Relaxed structures from a DFT study of W substituting for Ru at the Σ5 (310)[001] symmetric tilt grain boundary in CsCl-type RuAl

They can include metastable forms and reference structures, such as a clean host or a free molecule. Learned potentials proposed many of the starting structures, and made any amorphous part.

A periodic cell (Al78Ru77W), relaxed in r2SCAN with the first 24 atoms held:
156
Lattice="8.9491 0 0 0 9.4332 0 0 0 25.0331" pbc="T T T"
Ru 1.492 8.683 0.612
Ru 4.475 8.683 0.612
Ru 7.458 8.683 0.612
Al 0 4.099 0.861
Al 2.983 4.099 0.861
Al 5.966 4.099 0.861
Ru 1.492 5.923 1.692
Ru 4.475 5.923 1.692
Ru 7.458 5.923 1.692
Al 0 0.98 1.961
Al 2.983 0.98 1.961
Al 5.966 0.98 1.961
Al 0 8.631 23.527
Al 2.983 8.631 23.527
Al 5.966 8.631 23.527
Ru 1.492 3.82 23.87
Ru 4.475 3.82 23.87
Ru 7.458 3.82 23.87
Al 0 1.786 24.472
Al 2.983 1.786 24.472
Al 5.966 1.786 24.472
Ru 0 6.539 24.729
Ru 2.983 6.539 24.729
Ru 5.966 6.539 24.729
Ru 1.492 2.957 2.54
Ru 4.475 2.957 2.539
Ru 7.458 2.957 2.539
Al 0 7.751 2.628
Al 2.982 7.751 2.628
Al 5.967 7.751 2.628
Al 0 4.806 3.618
Al 2.982 4.806 3.617
Al 5.967 4.806 3.617
Ru 1.491 0.1 3.683
Ru 4.475 0.099 3.682
Ru 7.458 0.1 3.684
Al 0.001 2.028 4.534
Al 2.984 2.027 4.534
Al 5.966 2.027 4.534
Ru 1.491 6.714 4.48
Ru 4.474 6.715 4.478
Ru 7.458 6.714 4.479
Ru 1.492 3.867 5.482
Ru 4.475 3.868 5.479
Ru 7.459 3.866 5.482
Al 0 8.546 5.544
Al 2.983 8.547 5.543
Al 5.966 8.546 5.543
Ru 1.493 1.034 6.424
Ru 4.476 1.034 6.422
Ru 7.459 1.034 6.424
Al 0.001 5.791 6.359
Al 2.984 5.793 6.354
Al 5.966 5.793 6.354
Al 0.002 2.879 7.382
Al 2.984 2.879 7.377
Al 5.968 2.879 7.377
Ru 1.494 7.615 7.404
Ru 4.475 7.617 7.401
Ru 7.458 7.615 7.404
Ru 1.497 4.819 8.222
Ru 4.476 4.816 8.216
Ru 7.456 4.818 8.222
Al 0.002 0.103 8.288
Al 2.987 0.107 8.293
Al 5.966 0.107 8.294
Ru 4.477 1.972 9.331
Al 0.002 6.596 9.29
Al 2.993 6.594 9.286
Al 5.96 6.594 9.286
Ru 1.498 1.978 9.353
Ru 7.456 1.978 9.354
Al 0.003 3.939 9.976
Al 2.993 3.934 9.985
Al 5.959 3.934 9.985
Ru 1.508 8.46 10.172
Ru 4.477 8.474 10.177
Ru 7.445 8.46 10.172
Al 0.003 0.743 10.958
Al 2.994 0.811 11.019
Al 5.96 0.811 11.019
Ru 1.495 5.576 11.334
Ru 4.476 5.588 11.333
Ru 7.458 5.573 11.334
Al 0.002 7.64 11.933
Al 2.994 7.633 11.95
Al 5.96 7.633 11.95
Ru 2.951 2.934 12.186
Ru 6.001 2.934 12.185
W 0.001 2.862 12.396
Ru 1.476 0.737 13.106
Ru 4.477 0.75 13.135
Ru 7.478 0.735 13.106
Al 0.003 5.435 13.416
Al 2.997 5.353 13.387
Al 5.957 5.352 13.387
Ru 4.476 3.516 14.198
Ru 1.489 3.565 14.258
Ru 7.463 3.565 14.258
Al 0.002 8.446 14.469
Al 3 8.456 14.476
Al 5.954 8.456 14.476
Al 2.993 1.686 15.135
Al 5.96 1.686 15.135
Ru 1.508 6.488 15.094
Ru 4.477 6.483 15.095
Ru 7.446 6.488 15.092
Al 0.002 1.686 15.161
Al 0.002 4.649 16.17
Al 3.007 4.634 16.165
Al 5.946 4.634 16.165
Ru 1.495 9.339 16.197
Ru 4.477 9.337 16.213
Ru 7.459 9.339 16.197
Ru 1.494 2.721 17.009
Ru 4.477 2.716 17.009
Ru 7.459 2.721 17.009
Al 0.002 7.412 17.065
Al 2.985 7.415 17.073
Al 5.968 7.415 17.073
Ru 1.497 5.565 18.023
Ru 4.476 5.568 18.031
Ru 7.456 5.565 18.023
Al 0.002 0.883 18.065
Al 2.982 0.884 18.068
Al 5.97 0.883 18.068
Al 0.001 3.642 18.892
Al 2.984 3.637 18.895
Al 5.967 3.637 18.895
Ru 1.49 8.398 18.954
Ru 4.475 8.397 18.957
Ru 7.461 8.398 18.955
Ru 1.489 1.811 19.932
Ru 4.475 1.81 19.931
Ru 7.461 1.81 19.932
Al 0.001 6.545 19.914
Al 2.982 6.55 19.92
Al 5.969 6.55 19.92
Ru 1.492 4.61 20.765
Ru 4.475 4.61 20.764
Ru 7.457 4.61 20.765
Al 0 9.32 20.824
Al 2.983 9.321 20.822
Al 5.967 9.321 20.822
Al 0 2.829 21.821
Al 2.983 2.827 21.819
Al 5.966 2.827 21.819
Ru 1.492 7.449 21.873
Ru 4.475 7.45 21.874
Ru 7.458 7.449 21.873
Al 0 5.488 22.534
Al 2.983 5.487 22.534
Al 5.966 5.487 22.535
Ru 1.492 0.954 22.701
Ru 4.475 0.954 22.701
Ru 7.457 0.954 22.701

A periodic cell (Al78Ru77W), relaxed in r2SCAN with the first 24 atoms held:
156
Lattice="8.9491 0 0 0 9.4332 0 0 0 25.0331" pbc="T T T"
Ru 1.492 8.683 0.612
Ru 4.475 8.683 0.612
Ru 7.458 8.683 0.612
Al 0 4.099 0.861
Al 2.983 4.099 0.861
Al 5.966 4.099 0.861
Ru 1.492 5.923 1.692
Ru 4.475 5.923 1.692
Ru 7.458 5.923 1.692
Al 0 0.98 1.961
Al 2.983 0.98 1.961
Al 5.966 0.98 1.961
Al 0 8.631 23.527
Al 2.983 8.631 23.527
Al 5.966 8.631 23.527
Ru 1.492 3.82 23.87
Ru 4.475 3.82 23.87
Ru 7.458 3.82 23.87
Al 0 1.786 24.472
Al 2.983 1.786 24.472
Al 5.966 1.786 24.472
Ru 0 6.539 24.729
Ru 2.983 6.539 24.729
Ru 5.966 6.539 24.729
Ru 1.492 2.959 2.538
Ru 4.475 2.96 2.539
Ru 7.458 2.96 2.539
Al 0 7.752 2.63
Al 2.983 7.752 2.63
Al 5.966 7.751 2.631
Al 0.002 4.813 3.615
Al 2.982 4.813 3.615
Al 5.966 4.813 3.617
Ru 1.491 0.104 3.682
Ru 4.475 0.104 3.683
Ru 7.457 0.104 3.682
Al 0.001 2.037 4.53
Al 2.983 2.037 4.53
Al 5.967 2.039 4.53
Ru 1.491 6.72 4.483
Ru 4.473 6.72 4.484
Ru 7.458 6.72 4.484
Ru 1.492 3.88 5.479
Ru 4.473 3.881 5.479
Ru 7.461 3.882 5.479
Al 0.002 8.558 5.541
Al 2.982 8.558 5.541
Al 5.966 8.556 5.542
Ru 1.493 1.052 6.418
Ru 4.475 1.051 6.415
Ru 7.46 1.051 6.415
Al 0.004 5.797 6.369
Al 2.981 5.797 6.369
Al 5.967 5.798 6.369
Al 0.007 2.904 7.378
Al 2.979 2.904 7.378
Al 5.968 2.916 7.36
Ru 1.492 7.632 7.408
Ru 4.471 7.63 7.4
Ru 7.463 7.63 7.4
Ru 1.494 4.832 8.244
Ru 4.471 4.835 8.241
Ru 7.465 4.835 8.241
Al 0.006 0.122 8.277
Al 2.981 0.122 8.277
Al 5.968 0.121 8.275
Ru 1.494 2 9.339
Ru 4.495 2.009 9.307
Ru 7.442 2.009 9.307
Al 0.013 6.621 9.301
Al 2.973 6.621 9.3
Al 5.967 6.608 9.284
Al 0.001 3.956 10.029
Al 2.986 3.955 10.029
Al 5.968 3.971 10.021
Ru 1.494 8.518 10.196
Ru 4.489 8.481 10.156
Ru 7.448 8.481 10.156
Al 3.062 0.827 10.911
Al 8.876 0.827 10.911
Al 5.969 0.822 10.99
Ru 1.494 5.626 11.343
Ru 4.476 5.662 11.339
Ru 7.46 5.662 11.341
Al 0.002 7.696 11.97
Al 2.985 7.695 11.969
Al 5.968 7.676 11.957
Ru 0.043 2.846 12.225
Ru 2.939 2.845 12.225
Ru 5.965 2.895 12.206
Ru 4.451 0.69 13.122
Ru 7.486 0.69 13.121
W 1.494 0.784 13.06
Al 0.001 5.328 13.37
Al 2.987 5.329 13.37
Al 5.967 5.332 13.364
Ru 1.493 3.493 14.241
Ru 4.477 3.494 14.208
Ru 7.456 3.494 14.207
Al 3.016 8.415 14.504
Al 5.968 8.419 14.492
Al 8.92 8.415 14.504
Ru 4.481 6.438 15.081
Ru 7.455 6.438 15.079
Ru 1.494 6.464 15.068
Al 3.007 1.685 15.205
Al 5.968 1.666 15.153
Al 8.929 1.685 15.204
Al 5.968 4.597 16.147
Al 0.002 4.606 16.151
Al 2.984 4.607 16.151
Ru 1.494 9.333 16.185
Ru 4.485 9.312 16.22
Ru 7.45 9.311 16.22
Ru 1.493 2.708 17.032
Ru 4.481 2.704 17.024
Ru 7.454 2.704 17.024
Al 0.007 7.391 17.067
Al 2.979 7.391 17.068
Al 5.967 7.38 17.07
Ru 1.493 5.548 18.014
Ru 4.475 5.546 18.015
Ru 7.46 5.546 18.015
Al 0.003 0.865 18.073
Al 2.982 0.865 18.073
Al 5.967 0.869 18.081
Al 0 3.631 18.902
Al 2.984 3.63 18.902
Al 5.967 3.631 18.905
Ru 1.492 8.381 18.954
Ru 4.473 8.379 18.956
Ru 7.46 8.38 18.956
Ru 1.492 1.799 19.935
Ru 4.473 1.799 19.935
Ru 7.46 1.799 19.935
Al 0.001 6.532 19.914
Al 2.983 6.532 19.914
Al 5.967 6.533 19.914
Ru 1.492 4.603 20.767
Ru 4.475 4.603 20.768
Ru 7.458 4.603 20.768
Al 0.001 9.311 20.823
Al 2.983 9.311 20.823
Al 5.966 9.312 20.822
Al 0.001 2.822 21.82
Al 2.982 2.822 21.82
Al 5.966 2.822 21.819
Ru 1.492 7.443 21.875
Ru 4.475 7.444 21.873
Ru 7.457 7.444 21.873
Al 0 5.485 22.535
Al 2.983 5.485 22.535
Al 5.966 5.485 22.535
Ru 1.492 0.95 22.704
Ru 4.475 0.951 22.702
Ru 7.457 0.951 22.702

A periodic cell (Al78Ru77W), relaxed in r2SCAN with the first 24 atoms held:
156
Lattice="8.9491 0 0 0 9.4332 0 0 0 25.0331" pbc="T T T"
Ru 1.492 8.683 0.612
Ru 4.475 8.683 0.612
Ru 7.458 8.683 0.612
Al 0 4.099 0.861
Al 2.983 4.099 0.861
Al 5.966 4.099 0.861
Ru 1.492 5.923 1.692
Ru 4.475 5.923 1.692
Ru 7.458 5.923 1.692
Al 0 0.98 1.961
Al 2.983 0.98 1.961
Al 5.966 0.98 1.961
Al 0 8.631 23.527
Al 2.983 8.631 23.527
Al 5.966 8.631 23.527
Ru 1.492 3.82 23.87
Ru 4.475 3.82 23.87
Ru 7.458 3.82 23.87
Al 0 1.786 24.472
Al 2.983 1.786 24.472
Al 5.966 1.786 24.472
Ru 0 6.539 24.729
Ru 2.983 6.539 24.729
Ru 5.966 6.539 24.729
Ru 1.492 2.962 2.539
Ru 4.475 2.961 2.538
Ru 7.458 2.961 2.538
Al 0.001 7.754 2.627
Al 2.983 7.754 2.627
Al 5.966 7.754 2.627
Al 0.001 4.815 3.616
Al 2.983 4.815 3.616
Al 5.967 4.816 3.616
Ru 1.492 0.109 3.683
Ru 4.474 0.108 3.683
Ru 7.458 0.108 3.683
Al 0.002 2.042 4.53
Al 2.983 2.042 4.53
Al 5.967 2.042 4.53
Ru 1.492 6.726 4.48
Ru 4.475 6.726 4.479
Ru 7.458 6.726 4.48
Ru 1.492 3.887 5.482
Ru 4.475 3.885 5.478
Ru 7.459 3.885 5.478
Al 0.003 8.565 5.54
Al 2.982 8.565 5.54
Al 5.967 8.565 5.541
Ru 1.493 1.058 6.42
Ru 4.475 1.058 6.418
Ru 7.46 1.058 6.417
Al 0.002 5.81 6.36
Al 2.983 5.81 6.36
Al 5.967 5.811 6.36
Al 0.006 2.912 7.378
Al 2.98 2.912 7.379
Al 5.968 2.909 7.376
Ru 1.493 7.642 7.401
Ru 4.473 7.645 7.396
Ru 7.462 7.645 7.396
Ru 4.475 4.843 8.221
Ru 7.462 4.843 8.221
Ru 1.494 4.854 8.238
Al 0.006 0.137 8.29
Al 2.982 0.137 8.29
Al 5.968 0.137 8.285
Ru 1.494 2.015 9.349
Ru 4.472 2.005 9.325
Ru 7.466 2.005 9.324
Al 0.001 6.636 9.29
Al 2.986 6.636 9.29
Al 5.968 6.64 9.268
Al 5.969 3.949 9.99
Al 0.01 3.976 10.002
Al 2.979 3.976 10.002
Ru 1.494 8.515 10.168
Ru 4.476 8.521 10.162
Ru 7.461 8.521 10.162
Al 0.013 0.848 11.021
Al 2.976 0.847 11.021
Al 5.969 0.851 10.993
Ru 4.499 5.641 11.283
Ru 7.437 5.64 11.283
Ru 1.494 5.643 11.399
Al 2.996 7.69 11.925
Al 5.969 7.695 11.934
Al 8.941 7.69 11.925
Ru 5.964 2.932 12.216
Ru 2.986 2.969 12.232
Ru 8.948 2.97 12.232
Ru 4.484 0.713 13.118
Ru 7.453 0.712 13.117
Ru 1.494 0.756 13.178
Al 3.133 5.415 13.348
Al 8.803 5.415 13.348
Al 5.968 5.356 13.372
W 1.493 3.489 14.154
Ru 4.492 3.502 14.261
Ru 7.441 3.502 14.259
Al 0.001 8.396 14.478
Al 2.985 8.396 14.478
Al 5.968 8.424 14.479
Ru 1.493 6.372 15.004
Ru 4.499 6.459 15.134
Ru 7.437 6.459 15.134
Al 3.069 1.593 15.157
Al 5.968 1.645 15.174
Al 8.866 1.593 15.156
Al 3.048 4.631 16.177
Al 5.968 4.591 16.18
Al 8.887 4.631 16.177
Ru 1.493 9.297 16.193
Ru 4.483 9.279 16.224
Ru 7.453 9.279 16.224
Ru 1.493 2.718 16.859
Ru 4.476 2.686 17.033
Ru 7.46 2.686 17.032
Al 0.019 7.375 17.075
Al 2.967 7.376 17.075
Al 5.967 7.378 17.106
Ru 1.493 5.522 17.997
Al 0.012 0.862 18.058
Al 2.974 0.862 18.058
Al 5.967 0.858 18.081
Ru 4.479 5.54 18.052
Ru 7.456 5.541 18.051
Al 0.014 3.611 18.885
Al 2.971 3.611 18.885
Al 5.967 3.607 18.906
Ru 1.492 8.377 18.959
Ru 4.467 8.377 18.965
Ru 7.466 8.377 18.965
Ru 1.492 1.79 19.925
Ru 4.464 1.79 19.936
Ru 7.469 1.79 19.936
Al 0.013 6.529 19.918
Al 2.971 6.529 19.918
Al 5.967 6.542 19.935
Ru 1.491 4.594 20.765
Ru 4.473 4.595 20.765
Ru 7.46 4.595 20.765
Al 0.003 9.303 20.827
Al 2.98 9.302 20.827
Al 5.967 9.309 20.824
Al 0.002 2.819 21.82
Al 2.982 2.819 21.82
Al 5.966 2.816 21.816
Ru 1.492 7.437 21.882
Ru 4.474 7.438 21.88
Ru 7.458 7.438 21.88
Al 0.001 5.478 22.535
Al 2.983 5.478 22.535
Al 5.966 5.476 22.535
Ru 4.475 0.949 22.704
Ru 7.457 0.949 22.704
Ru 1.492 0.951 22.701

A periodic cell (Al78Ru77W), relaxed in r2SCAN with the first 24 atoms held:
156
Lattice="8.9491 0 0 0 9.4332 0 0 0 25.0331" pbc="T T T"
Ru 1.492 8.683 0.612
Ru 4.475 8.683 0.612
Ru 7.458 8.683 0.612
Al 0 4.099 0.861
Al 2.983 4.099 0.861
Al 5.966 4.099 0.861
Ru 1.492 5.923 1.692
Ru 4.475 5.923 1.692
Ru 7.458 5.923 1.692
Al 0 0.98 1.961
Al 2.983 0.98 1.961
Al 5.966 0.98 1.961
Al 0 8.631 23.527
Al 2.983 8.631 23.527
Al 5.966 8.631 23.527
Ru 1.492 3.82 23.87
Ru 4.475 3.82 23.87
Ru 7.458 3.82 23.87
Al 0 1.786 24.472
Al 2.983 1.786 24.472
Al 5.966 1.786 24.472
Ru 0 6.539 24.729
Ru 2.983 6.539 24.729
Ru 5.966 6.539 24.729
Ru 1.492 2.955 2.534
Ru 4.475 2.956 2.536
Ru 7.458 2.955 2.536
Al 5.966 7.749 2.627
Al 0.002 7.751 2.624
Al 2.982 7.751 2.624
Al 0.001 4.804 3.613
Al 2.983 4.804 3.613
Al 5.967 4.806 3.613
Ru 1.491 0.097 3.682
Ru 4.474 0.096 3.682
Ru 7.458 0.096 3.682
Al 0.001 2.022 4.532
Al 2.984 2.022 4.532
Al 5.967 2.022 4.532
Ru 1.491 6.712 4.479
Ru 4.469 6.714 4.474
Ru 7.463 6.714 4.474
Ru 1.492 3.863 5.474
Ru 4.475 3.864 5.472
Ru 7.459 3.864 5.472
Al 0.004 8.542 5.544
Al 2.98 8.542 5.544
Al 5.967 8.541 5.542
Al 5.967 5.8 6.329
Ru 1.493 1.027 6.425
Ru 4.474 1.024 6.42
Ru 7.46 1.024 6.42
Al 0.013 5.78 6.357
Al 2.972 5.78 6.356
Al 0.005 2.877 7.361
Al 2.982 2.878 7.361
Al 5.967 2.865 7.362
Ru 1.493 7.607 7.414
Ru 4.469 7.606 7.4
Ru 7.465 7.606 7.4
Ru 4.5 4.823 8.192
Ru 7.436 4.823 8.192
Al 0.008 0.097 8.299
Al 2.98 0.097 8.3
Al 5.967 0.069 8.289
Ru 1.494 4.815 8.263
Ru 4.494 1.942 9.319
Ru 7.443 1.942 9.319
Ru 1.494 1.978 9.337
Al 2.994 6.592 9.291
Al 5.968 6.615 9.294
Al 8.942 6.591 9.291
Al 3.087 3.882 9.913
Al 8.849 3.881 9.912
Al 5.968 3.927 9.983
Ru 1.494 8.454 10.198
Ru 4.466 8.475 10.192
Ru 7.471 8.475 10.191
Al 0.015 0.832 11.031
Al 2.973 0.831 11.031
Al 5.969 0.799 11.025
Ru 4.457 5.59 11.316
Ru 7.479 5.59 11.315
W 1.493 5.317 11.429
Al 0.002 7.649 11.967
Al 2.985 7.648 11.967
Al 5.969 7.647 11.954
Ru 5.966 2.919 12.2
Ru 0.022 3.012 12.173
Ru 2.966 3.012 12.174
Ru 4.472 0.712 13.132
Ru 7.466 0.711 13.132
Ru 1.494 0.804 13.153
Al 5.969 5.367 13.386
Al 3.089 5.413 13.484
Al 8.848 5.414 13.484
Ru 4.483 3.516 14.213
Ru 7.453 3.516 14.212
Ru 1.494 3.609 14.202
Al 0.002 8.46 14.489
Al 2.986 8.461 14.489
Al 5.969 8.475 14.477
Al 0.012 1.709 15.129
Al 2.975 1.709 15.13
Al 5.969 1.685 15.141
Ru 1.494 6.503 15.09
Ru 4.507 6.504 15.154
Ru 7.43 6.504 15.154
Al 2.99 4.636 16.16
Al 5.968 4.618 16.161
Al 8.947 4.635 16.16
Ru 1.494 9.354 16.211
Ru 4.474 9.351 16.215
Ru 7.463 9.351 16.215
Ru 1.493 2.733 16.997
Ru 4.477 2.721 17.009
Ru 7.46 2.721 17.008
Al 0.009 7.425 17.082
Al 2.978 7.425 17.081
Al 5.968 7.44 17.108
Ru 1.493 5.571 18.02
Ru 4.476 5.568 18.03
Ru 7.46 5.568 18.03
Al 0.005 0.893 18.072
Al 2.982 0.893 18.071
Al 5.968 0.889 18.075
Al 0.002 3.645 18.892
Al 2.983 3.644 18.892
Al 5.967 3.643 18.894
Ru 1.493 8.404 18.963
Ru 4.471 8.406 18.967
Ru 7.463 8.406 18.967
Ru 1.492 1.819 19.931
Ru 4.474 1.817 19.934
Ru 7.459 1.817 19.934
Al 0.003 6.55 19.919
Al 2.982 6.55 19.918
Al 5.967 6.552 19.921
Ru 1.492 4.613 20.765
Ru 4.475 4.612 20.765
Ru 7.458 4.612 20.766
Al 0.004 9.328 20.829
Al 2.981 9.328 20.828
Al 5.967 9.327 20.827
Al 0.001 2.829 21.822
Al 2.983 2.829 21.822
Al 5.966 2.829 21.822
Ru 1.492 7.451 21.875
Ru 4.474 7.452 21.874
Ru 7.458 7.452 21.874
Al 0 5.489 22.535
Al 2.984 5.489 22.535
Al 5.966 5.489 22.535
Ru 1.492 0.955 22.704
Ru 4.475 0.955 22.703
Ru 7.458 0.955 22.703

A periodic cell (Al78Ru77W), relaxed in r2SCAN with the first 24 atoms held:
156
Lattice="8.9491 0 0 0 9.4332 0 0 0 25.0331" pbc="T T T"
Ru 1.492 8.683 0.612
Ru 4.475 8.683 0.612
Ru 7.458 8.683 0.612
Al 0 4.099 0.861
Al 2.983 4.099 0.861
Al 5.966 4.099 0.861
Ru 1.492 5.923 1.692
Ru 4.475 5.923 1.692
Ru 7.458 5.923 1.692
Al 0 0.98 1.961
Al 2.983 0.98 1.961
Al 5.966 0.98 1.961
Al 0 8.631 23.527
Al 2.983 8.631 23.527
Al 5.966 8.631 23.527
Ru 1.492 3.82 23.87
Ru 4.475 3.82 23.87
Ru 7.458 3.82 23.87
Al 0 1.786 24.472
Al 2.983 1.786 24.472
Al 5.966 1.786 24.472
Ru 0 6.539 24.729
Ru 2.983 6.539 24.729
Ru 5.966 6.539 24.729
Ru 1.492 2.957 2.533
Ru 4.474 2.957 2.53
Ru 7.459 2.957 2.53
Al 0.002 7.749 2.631
Al 2.981 7.749 2.631
Al 5.966 7.748 2.634
Al 0.001 4.801 3.62
Al 2.982 4.802 3.62
Al 5.967 4.809 3.618
Ru 1.492 0.093 3.679
Ru 4.473 0.1 3.678
Ru 7.459 0.1 3.678
Al 0.012 2.03 4.531
Al 2.973 2.03 4.531
Al 5.967 2.045 4.506
Ru 1.492 6.714 4.508
Ru 4.463 6.711 4.479
Ru 7.469 6.71 4.48
Ru 1.492 3.87 5.484
Ru 4.474 3.866 5.478
Ru 7.459 3.866 5.479
Al 0.008 8.547 5.546
Al 2.976 8.547 5.547
Al 5.967 8.537 5.524
Ru 1.493 1.018 6.434
Ru 4.488 1.04 6.388
Ru 7.446 1.04 6.388
Al 0.002 5.781 6.378
Al 2.984 5.781 6.378
Al 5.966 5.794 6.352
Al 5.966 2.827 7.372
Al 0.018 2.875 7.379
Al 2.968 2.876 7.379
Ru 4.476 7.62 7.376
Ru 7.458 7.619 7.376
Ru 1.492 7.684 7.645
Al 3.082 0.192 8.243
Al 8.852 0.192 8.243
Ru 4.511 4.735 8.209
Ru 7.423 4.735 8.208
Al 5.967 0.096 8.289
Ru 1.493 4.827 8.256
Al 3.209 6.468 9.214
Al 8.726 6.468 9.214
Al 5.967 6.603 9.253
Ru 1.493 1.936 9.361
Ru 4.482 1.968 9.369
Ru 7.454 1.968 9.368
Al 0.017 3.915 10.018
Al 2.968 3.915 10.018
Al 5.968 3.924 10.034
W 1.493 8.227 10.039
Ru 4.441 8.475 10.192
Ru 7.494 8.475 10.191
Al 0.032 0.797 11.024
Al 2.955 0.797 11.024
Al 5.968 0.785 11.022
Ru 1.493 5.933 11.181
Ru 4.458 5.596 11.348
Ru 7.477 5.596 11.348
Al 5.967 7.622 11.943
Al 3.149 7.712 12.13
Al 8.785 7.713 12.13
Ru 0.002 2.885 12.231
Ru 2.981 2.885 12.23
Ru 5.965 2.88 12.228
Ru 4.463 0.74 13.139
Ru 7.473 0.74 13.14
Ru 1.493 0.765 13.176
Al 0.072 5.334 13.35
Al 2.914 5.333 13.35
Al 5.968 5.331 13.377
Ru 1.492 3.501 14.244
Ru 4.466 3.521 14.219
Ru 7.468 3.522 14.218
Al 5.967 8.455 14.479
Al 0.026 8.477 14.552
Al 2.96 8.477 14.552
Ru 4.459 6.487 15.031
Ru 7.476 6.487 15.032
Ru 1.494 6.48 15.113
Al 2.993 1.691 15.184
Al 5.968 1.696 15.154
Al 8.941 1.692 15.184
Al 2.987 4.631 16.149
Al 5.968 4.643 16.136
Al 8.948 4.631 16.148
Ru 4.488 9.338 16.223
Ru 7.448 9.338 16.223
Ru 1.493 9.349 16.262
Ru 1.493 2.725 17.029
Ru 4.481 2.729 17.015
Ru 7.454 2.729 17.015
Al 5.968 7.395 17.049
Al 2.994 7.402 17.079
Al 8.941 7.402 17.078
Ru 1.493 5.562 18.024
Ru 4.479 5.564 18.012
Ru 7.456 5.564 18.012
Al 2.997 0.895 18.09
Al 5.967 0.894 18.083
Al 8.938 0.894 18.09
Al 2.987 3.644 18.9
Al 5.967 3.646 18.899
Al 8.946 3.644 18.9
Ru 1.492 8.397 18.962
Ru 4.48 8.394 18.956
Ru 7.454 8.394 18.956
Ru 1.492 1.814 19.942
Ru 4.477 1.816 19.941
Ru 7.456 1.816 19.941
Al 2.986 6.546 19.916
Al 5.967 6.544 19.915
Al 8.947 6.546 19.916
Ru 1.492 4.611 20.766
Ru 4.475 4.612 20.767
Ru 7.457 4.612 20.767
Al 2.986 9.32 20.824
Al 5.966 9.32 20.825
Al 8.947 9.32 20.824
Al 0 2.83 21.825
Al 2.984 2.83 21.825
Al 5.967 2.831 21.826
Ru 1.492 7.45 21.874
Ru 4.475 7.45 21.874
Ru 7.458 7.45 21.873
Al 0 5.489 22.535
Al 2.983 5.489 22.535
Al 5.966 5.49 22.535
Ru 1.492 0.953 22.703
Ru 4.475 0.954 22.703
Ru 7.458 0.954 22.704
